Relaxed point defects in PtAl2 (Fm-3m)

Each is one defect in a periodic cell, named by the atoms that it adds and removes. Nearby atoms may have rearranged, and its site needn't be the most stable one. Unless it was free, the lattice is the bulk crystal's, which may come from another functional.

One interstitial H atom (Al8HPt4), relaxed in r2SCAN with the lattice free:
13
Lattice="0 -0.0212 -5.9446 5.9873 0 0 0 -5.8527 -0.0211" pbc="T T T"
Al 1.516 -1.463 -4.584
Al 4.448 -1.463 -4.584
Al 1.436 -4.412 -4.531
Al 4.527 -4.412 -4.531
Pt 2.982 -5.851 -3.096
Pt 5.975 -2.892 -3.08
Al 1.438 -4.406 -1.645
Al 4.525 -4.406 -1.645
Al 1.494 -1.449 -1.574
Al 4.47 -1.449 -1.574
H 2.982 -4.596 -0.273
Pt 5.975 -5.842 -0.116
Pt 2.982 -2.967 -0.098
